Relaxed point defects in Ba2Ta2O7 (Cmcm)

Each is one defect in a periodic cell, named by the atoms that it adds and removes. Nearby atoms may have rearranged, and its site needn't be the most stable one. Unless it was free, the lattice is the bulk crystal's, which may come from another functional.

W in place of one Ta atom (Ba16O56Ta15W, charge -1, atomic moments summing to 1.8 μB), loosely relaxed in r2SCAN:
88
Lattice="8.0839 0 5.882 -8.0839 0 5.882 2.021 -13.6827 0" pbc="T T T"
Ba -0.001 -12.247 1.467
O 0.004 -9.516 1.461
Ta 2.022 -9.266 1.467
Ba 2.01 -5.529 1.471
Ta 0.027 -1.557 1.469
O 1.97 -1.429 1.468
O -2.02 -8.009 2.803
O 2.021 -8.005 2.804
O 2.025 -10.908 2.945
O -0.037 -2.79 2.941
O 4.044 -2.768 2.942
O -0.009 0.001 2.948
O -2.02 -13.68 2.961
O -2.019 -10.907 2.951
O 4.041 -5.68 3.049
O -0.013 -5.69 3.072
O -4.045 -12.296 4.406
O 0.004 -12.297 4.408
O 4.039 -12.297 4.412
Ta 6.064 -12.151 4.404
Ta -2.02 -12.149 4.414
Ta 2.021 -12.147 4.409
Ba -4.04 -8.098 4.409
Ba 0 -8.12 4.41
Ba 4.042 -8.101 4.406
Ta 0 -4.425 4.411
Ta 4.043 -4.403 4.369
O -2.016 -4.181 4.431
O 2.016 -4.183 4.391
O 6.068 -4.183 4.391
Ba -2.029 -1.462 4.43
Ba 2.03 -1.463 4.39
Ba 6.056 -1.463 4.39
Ta -4.041 -4.403 4.454
O 4.044 -5.661 5.724
O -4.039 -5.678 5.775
O 0.012 -5.688 5.752
O 8.074 -5.69 5.753
O -2.022 -13.671 5.895
O 2.031 -13.681 5.874
O 6.063 -13.681 5.865
O 10.096 -13.681 5.875
O -6.055 -10.907 5.872
O -2.019 -10.909 5.873
O 2.016 -10.908 5.871
O 6.065 -10.909 5.871
O -4.043 -2.769 5.883
O 0.039 -2.791 5.88
O 4.041 -2.785 5.891
O 8.046 -2.791 5.881
O -6.058 -8.001 6.015
O -2.021 -8 6.016
O 2.023 -8.001 6.014
O 6.058 -8.005 6.014
Ba -0.001 -12.254 7.349
Ba 4.044 -12.248 7.349
O -0.001 -9.522 7.348
O 4.04 -9.521 7.348
Ta 2.023 -9.265 7.349
Ta 6.062 -9.27 7.347
Ba -4.039 -12.254 7.35
O -4.037 -9.523 7.354
Ta -2.02 -9.262 7.351
Ba -2.007 -5.525 7.355
Ba 2.036 -5.531 7.353
Ba 6.048 -5.537 7.353
Ta -0.025 -1.557 7.352
Ta 4.043 -1.56 7.351
W -4.041 -1.501 7.351
O -1.968 -1.429 7.353
O 2.043 -1.367 7.352
O 6.042 -1.366 7.352
O -2.015 -8.003 8.689
O 2.025 -8.006 8.687
O -2.019 -13.669 8.814
O -2.018 -10.909 8.831
O 2.015 -10.909 8.828
O 0.039 -2.792 8.821
O 4.043 -2.784 8.813
O 0.011 0 8.831
O 0.012 -5.691 8.956
O 4.041 -5.662 8.982
O 0.005 -12.297 10.296
Ta 2.022 -12.148 10.291
Ba 0.003 -8.123 10.295
Ta 0.001 -4.427 10.295
O 2.017 -4.182 10.314
Ba 2.029 -1.463 10.312

W in place of one Ta atom (Ba16O56Ta15W, charge -3, atomic moments summing to 1.9 μB), loosely relaxed in r2SCAN:
88
Lattice="8.0839 0 5.882 -8.0839 0 5.882 2.021 -13.6827 0" pbc="T T T"
Ba -0.002 -12.247 1.469
O 0.018 -9.504 1.472
Ta 2.025 -9.278 1.465
Ba 2.015 -5.528 1.47
Ta 0.029 -1.544 1.47
O 1.964 -1.44 1.462
O -2.015 -8.028 2.804
O 2.03 -8.014 2.809
O 2.017 -13.68 2.942
O -2.018 -10.906 2.923
O 2.036 -10.91 2.937
O -0.033 -2.79 2.943
O -4.041 0.001 2.941
O 6.064 -13.65 2.996
O 4.043 -2.819 3
O -0.003 -5.691 3.067
O 4.041 -5.7 3.052
Ta 4.044 -4.375 4.347
O -4.042 -12.28 4.398
O 0.002 -12.281 4.399
O 4.033 -12.264 4.434
Ta -2.02 -12.165 4.422
Ta 2.028 -12.157 4.409
Ta 6.064 -12.17 4.399
Ba -4.035 -8.063 4.394
Ba -0.004 -8.13 4.4
Ba 4.047 -8.066 4.415
Ta 0.001 -4.422 4.411
O -2.005 -4.195 4.421
O 2.008 -4.19 4.39
O 6.075 -4.19 4.391
Ba -2.034 -1.464 4.432
Ba 2.036 -1.46 4.384
Ba 6.047 -1.46 4.385
Ta -4.041 -4.372 4.477
O 4.041 -5.652 5.725
O -2.021 -13.647 5.821
O -4.038 -5.698 5.77
O 0.01 -5.688 5.755
O 8.076 -5.69 5.759
O -4.04 -2.82 5.813
O 2.025 -13.681 5.877
O -6.04 -10.91 5.894
O -2.017 -10.888 5.878
O 1.997 -10.91 5.893
O 6.065 -10.906 5.919
O 0.037 -2.792 5.871
O 4.038 -2.794 5.891
O 8.049 -2.79 5.871
O 4.042 0.001 5.879
O -6.055 -8.013 6.006
O -2.017 -7.996 6.013
O 2.014 -8.011 6.009
O 6.063 -8.025 6.011
Ta 2.022 -9.278 7.347
Ta 6.063 -9.31 7.344
Ta 4.042 -1.55 7.35
O -1.964 -1.441 7.346
O 2.047 -1.372 7.349
O 6.036 -1.372 7.348
Ba -4.027 -12.259 7.353
Ba -0.011 -12.26 7.353
Ba 4.045 -12.246 7.352
O -4.03 -9.516 7.357
O -0.007 -9.519 7.354
O 4.028 -9.502 7.358
Ta -2.021 -9.265 7.353
Ba 6.034 -5.571 7.358
Ba -2.01 -5.518 7.354
Ba 2.047 -5.518 7.355
W -4.042 -1.459 7.352
Ta -0.029 -1.545 7.352
O -2.013 -7.994 8.69
O 2.011 -8.013 8.69
O -2.016 -10.89 8.826
O 2.007 -10.911 8.82
O 0.034 -2.793 8.824
O 4.041 -2.796 8.806
O 0.005 0.001 8.824
O 0.007 -5.686 8.952
O 4.036 -5.653 8.979
O 0.012 -12.264 10.317
Ta 2.017 -12.157 10.292
Ba -0.002 -8.126 10.297
Ta 0 -4.421 10.299
O 2.006 -4.194 10.31
Ba 2.035 -1.464 10.315
O 2.018 -13.68 11.759

W in place of one Ta atom (Ba16O56Ta15W, charge -2, atomic moments summing to 2.7 μB), loosely relaxed in r2SCAN:
88
Lattice="8.0839 0 5.882 -8.0839 0 5.882 2.021 -13.6827 0" pbc="T T T"
Ba -0.003 -12.251 1.469
O 0.011 -9.52 1.466
Ta 2.026 -9.262 1.467
Ba 2.016 -5.494 1.469
Ta 0.02 -1.556 1.47
O 1.955 -1.418 1.469
O -2.016 -8.015 2.802
O 2.023 -8.005 2.807
O -2.021 -13.678 2.943
O 2.014 -13.679 2.948
O -2.018 -10.906 2.933
O 2.032 -10.91 2.945
O -0.035 -2.796 2.938
O 6.064 -13.646 3.009
O 4.043 -2.821 3.001
O -0.005 -5.697 3.066
O 4.041 -5.702 3.052
Ta 4.043 -4.384 4.346
O -4.048 -12.293 4.401
O 0.007 -12.293 4.402
O 4.036 -12.293 4.418
Ta -2.021 -12.162 4.418
Ta 2.022 -12.153 4.409
Ta 6.064 -12.162 4.402
Ba -4.037 -8.059 4.402
Ba -0.002 -8.128 4.408
Ba 4.047 -8.057 4.413
Ta 0 -4.438 4.41
O -2.005 -4.194 4.426
O 2.006 -4.192 4.395
O 6.079 -4.192 4.395
Ba -2.035 -1.474 4.436
Ba 2.035 -1.473 4.386
Ba 6.049 -1.473 4.386
Ta -4.041 -4.385 4.477
O 4.043 -5.651 5.726
O -2.021 -13.646 5.813
O -4.04 -5.705 5.769
O 0.01 -5.697 5.756
O 8.078 -5.699 5.757
O -4.041 -2.823 5.823
O 2.029 -13.68 5.872
O 6.063 -13.678 5.879
O -6.051 -10.91 5.873
O -2.018 -10.891 5.87
O 2.009 -10.91 5.872
O 6.066 -10.906 5.888
O 0.036 -2.798 5.886
O 4.039 -2.794 5.902
O 8.049 -2.797 5.887
O -6.061 -8.004 6.011
O -2.019 -7.995 6.014
O 2.018 -8.004 6.013
O 6.062 -8.014 6.016
O -0.001 -9.524 7.348
Ta -2.022 -9.26 7.35
Ta 2.02 -9.265 7.349
Ta 6.063 -9.286 7.35
Ba -4.032 -12.253 7.351
Ba -0.008 -12.255 7.351
Ba 4.047 -12.251 7.352
O -4.038 -9.521 7.351
O 4.033 -9.52 7.351
Ba -2.012 -5.503 7.352
Ba 2.05 -5.494 7.351
Ba 6.034 -5.534 7.353
Ta -0.019 -1.557 7.352
Ta 4.042 -1.553 7.352
W -4.041 -1.468 7.352
O -1.954 -1.419 7.352
O 2.044 -1.365 7.352
O 6.041 -1.364 7.352
O -2.013 -7.996 8.687
O 2.018 -8.006 8.687
O 2.029 -13.681 8.831
O -2.017 -10.891 8.833
O 2.008 -10.911 8.828
O 0.037 -2.798 8.818
O 4.042 -2.795 8.802
O 0.009 -5.696 8.949
O 4.038 -5.651 8.978
O 0.008 -12.293 10.303
Ta 2.022 -12.153 10.292
Ba -0.002 -8.127 10.295
Ta 0 -4.438 10.295
O 2.005 -4.192 10.312
Ba 2.036 -1.473 10.318
O 2.014 -13.68 11.756

W in place of one Ta atom (Ba16O56Ta15W, atomic moments summing to 0.9 μB), loosely relaxed in r2SCAN:
88
Lattice="8.0839 0 5.882 -8.0839 0 5.882 2.021 -13.6827 0" pbc="T T T"
Ba -0.001 -12.22 1.47
O 0.004 -9.467 1.47
W 2.021 -9.355 1.468
Ba 2.019 -5.635 1.473
Ta 0.001 -1.55 1.471
O 2.018 -1.365 1.469
O 2.022 -8.141 2.811
O -2.017 -7.996 2.813
O 2.021 -10.914 2.909
O -0.002 -2.783 2.925
O 4.042 -2.777 2.926
O 0.001 -0.001 2.948
O -2.023 -10.894 2.951
O 0.014 -5.696 3.086
O 4.023 -5.696 3.081
O -4.037 -12.297 4.419
O -0.003 -12.298 4.403
O 4.045 -12.295 4.4
Ta -2.021 -12.13 4.411
Ta 2.022 -12.137 4.406
Ta 6.064 -12.13 4.411
Ba -4.032 -8.146 4.397
Ba -0.006 -8.149 4.423
Ba 4.05 -8.148 4.42
Ta -4.041 -4.43 4.412
Ta 0.003 -4.43 4.419
Ta 4.042 -4.43 4.413
O -2.02 -4.172 4.418
O 2.022 -4.166 4.424
O 6.064 -4.171 4.406
Ba 6.061 -1.451 4.416
Ba -2.022 -1.449 4.406
Ba 2.024 -1.449 4.406
O -4.058 -5.696 5.744
O 8.101 -5.697 5.74
O 2.023 -10.885 5.847
O -0.002 -5.68 5.76
O 4.052 -5.681 5.753
O -2.016 -13.679 5.883
O 2.022 -13.665 5.882
O 6.059 -13.677 5.882
O -6.063 -10.912 5.91
O -2.015 -10.894 5.872
O 6.06 -10.894 5.871
O -4.043 -2.777 5.894
O 0.001 -2.765 5.892
O 4.045 -2.774 5.894
O 8.081 -2.782 5.898
O -6.06 -8.142 6.01
O -2.021 -7.997 6.009
O 2.023 -7.977 6.012
O 6.063 -7.995 6.01
Ba -4.04 -12.219 7.352
Ba 0.002 -12.211 7.351
Ba 4.041 -12.21 7.352
O -4.042 -9.467 7.356
O 0.008 -9.494 7.351
O 4.039 -9.494 7.353
Ta -2.034 -9.252 7.352
Ta 6.076 -9.25 7.352
Ta 2.021 -9.231 7.351
Ba -2.031 -5.564 7.355
Ba 6.074 -5.559 7.354
Ba 2.027 -5.531 7.354
Ta -4.037 -1.543 7.352
Ta 0.001 -1.537 7.353
Ta 4.038 -1.54 7.353
O -2.022 -1.375 7.352
O 2.023 -1.375 7.351
O 6.067 -1.365 7.352
O -2.016 -7.997 8.696
O 2.023 -7.979 8.693
O -2.016 -13.679 8.82
O 2.021 -13.667 8.819
O 6.06 -13.678 8.819
O -2.015 -10.895 8.832
O 0.002 -2.766 8.812
O 4.045 -2.775 8.809
O 2.022 -10.887 8.854
O -0.003 -5.679 8.949
O 4.048 -5.681 8.953
O -0.003 -12.296 10.302
Ta 2.021 -12.137 10.297
Ba -0.005 -8.148 10.283
Ta 0.003 -4.43 10.29
O 2.021 -4.165 10.283
Ba 2.024 -1.449 10.299
O 0.001 -0.001 11.754

W in place of one Ta atom (Ba32O112Ta31W, charge +1), relaxed in r2SCAN:
176
Lattice="8.0839 0 -11.7641 8.0839 0 11.7641 -2.021 -13.6827 5.882" pbc="T T T"
Ta 8.085 -1.548 -10.296
O 8.089 -2.778 -8.839
Ta 8.083 -4.429 -7.359
O 6.063 -4.136 -7.372
Ba 6.064 -1.434 -7.358
Ba 10.101 -1.444 -7.351
O 8.012 -5.673 -6.004
O 6.065 -13.676 -5.879
O 6.064 -10.886 -5.873
O 8.063 -2.776 -5.855
O 6.066 -8.078 -5.722
O 7.998 -9.522 -4.412
W 6.064 -9.265 -4.413
Ba 10.067 -5.589 -4.408
Ba 6.065 -4.977 -4.409
Ta 4.039 -1.526 -4.41
Ta 8.087 -1.525 -4.408
Ta 12.126 -1.537 -4.409
O 6.063 -1.365 -4.412
O 10.103 -1.362 -4.411
O 6.065 -8.082 -3.099
O 10.078 -8.023 -3.074
O 6.064 -10.886 -2.952
O 4.065 -2.78 -2.968
O 8.062 -2.782 -2.974
O 12.124 -2.765 -2.954
O 6.062 -13.674 -2.944
O 4.117 -5.674 -2.815
O 8.009 -5.676 -2.815
O 4.044 -12.289 -1.477
O 8.083 -12.293 -1.477
Ta 6.064 -12.124 -1.478
Ba 4.046 -8.126 -1.453
Ba 8.083 -8.129 -1.451
Ta 4.044 -4.431 -1.459
Ta 8.082 -4.433 -1.458
Ta 12.124 -4.429 -1.486
O 2.032 -4.17 -1.489
O 10.094 -4.17 -1.489
Ba 2.023 -1.444 -1.467
Ba 6.063 -1.435 -1.46
Ba 10.102 -1.444 -1.466
Ba 14.148 -1.443 -1.468
O 6.063 -4.137 -1.447
O 4.041 -5.694 -0.131
O 8.083 -5.694 -0.13
O 12.122 -5.678 -0.142
O 2.021 -13.669 -0.003
O 6.064 -13.661 -0.011
O 10.103 -13.666 -0.004
O 2.021 -10.889 -0.024
O 6.065 -10.88 -0.034
O 10.105 -10.887 -0.025
O 4.037 -2.781 0.021
O 8.089 -2.779 0.02
O 12.121 -2.782 0.015
O 12.125 0.001 0
O 2.027 -7.986 0.132
O 6.064 -7.981 0.138
O 10.102 -7.984 0.133
Ba 4.044 -12.217 1.468
Ba 8.086 -12.216 1.468
O 4.043 -9.504 1.469
O 8.085 -9.502 1.47
O 12.127 -9.502 1.469
Ta 2.022 -9.241 1.471
Ta 6.063 -9.238 1.476
Ta 10.106 -9.239 1.471
Ba 2.02 -5.53 1.471
Ba 6.061 -5.53 1.489
Ba 10.105 -5.529 1.472
Ba 14.147 -5.526 1.455
Ta 4.04 -1.547 1.477
Ta 8.085 -1.548 1.477
Ta 12.125 -1.548 1.469
O 2.022 -1.375 1.472
O 6.064 -1.378 1.475
O 10.104 -1.373 1.472
O 14.147 -1.38 1.469
O 2.018 -7.988 2.811
O 6.063 -7.989 2.817
O 10.11 -7.988 2.813
O 14.147 -7.983 2.807
O 2.02 -13.67 2.944
O 6.064 -13.673 2.94
O 10.106 -13.666 2.945
O 4.039 -2.78 2.932
O 8.089 -2.78 2.932
O 12.12 -2.78 2.925
O 4.043 0.001 2.942
O 2.02 -10.892 2.961
O 6.065 -10.895 2.955
O 10.107 -10.89 2.963
O 0 -5.691 3.074
O 4.037 -5.677 3.086
O 8.087 -5.678 3.086
O 12.126 -5.693 3.074
O 0 -12.294 4.417
O 4.041 -12.287 4.417
O 8.086 -12.29 4.418
O 12.128 -12.294 4.418
Ta 2.019 -12.129 4.412
Ta 6.064 -12.124 4.413
Ta 10.108 -12.132 4.41
Ba -0.001 -8.123 4.394
Ba 4.037 -8.119 4.414
Ba 8.089 -8.122 4.413
Ba 12.13 -8.126 4.396
Ta 4.039 -4.429 4.43
Ta 8.087 -4.43 4.431
Ta 12.129 -4.431 4.404
O 2.011 -4.169 4.433
O 6.063 -4.169 4.438
O 10.115 -4.171 4.434
Ba 6.063 -1.444 4.413
Ba 10.108 -1.444 4.413
O 4.025 -5.685 5.766
O 8.101 -5.685 5.767
O 12.202 -5.676 5.76
O 2.024 -13.679 5.882
O 6.062 -13.675 5.881
O 2.002 -10.897 5.878
O 6.064 -10.892 5.872
O 10.125 -10.9 5.88
O 4.042 -2.766 5.901
O 8.085 -2.767 5.905
O 12.146 -2.781 5.914
O 1.992 -8.021 6.02
O 6.064 -7.999 6.018
O 10.134 -8.02 6.018
Ba 12.133 -12.244 7.35
Ba -0.005 -12.245 7.351
Ba 4.042 -12.244 7.353
Ba 8.085 -12.244 7.351
O 4.029 -9.502 7.352
O 8.099 -9.501 7.351
O 12.215 -9.521 7.351
Ta 2.047 -9.279 7.354
Ta 6.063 -9.252 7.354
Ta 10.08 -9.279 7.352
Ba 10.146 -5.589 7.354
Ba 6.062 -5.542 7.352
Ta 8.083 -1.535 7.353
O 6.063 -1.361 7.356
O 10.107 -1.363 7.355
O 6.064 -8.002 8.693
O 10.135 -8.023 8.688
O 6.064 -13.678 8.825
O 10.105 -13.679 8.824
O 2.001 -10.902 8.822
O 6.063 -10.897 8.827
O 10.125 -10.899 8.823
O 8.086 -2.76 8.813
O 4.027 -5.684 8.942
O 8.1 -5.682 8.94
O 4.041 -12.291 10.286
O 8.086 -12.29 10.286
Ta 2.019 -12.132 10.294
Ta 6.064 -12.126 10.293
Ta 10.108 -12.129 10.292
Ba 4.039 -8.12 10.298
Ba 8.091 -8.118 10.296
Ta 8.087 -4.428 10.276
O 6.063 -4.169 10.272
O 8.087 -5.677 11.62
O 6.064 -10.89 11.745
O 6.064 -13.668 11.765
O 8.088 -2.78 11.778
O 6.065 -7.984 11.892
Ba 4.045 -12.218 13.234
Ba 8.08 -12.215 13.234
O 8.085 -9.502 13.235
Ta 6.063 -9.236 13.231
O 6.065 -13.657 14.717
O 6.064 -10.88 14.738
Ta 6.064 -12.127 16.179
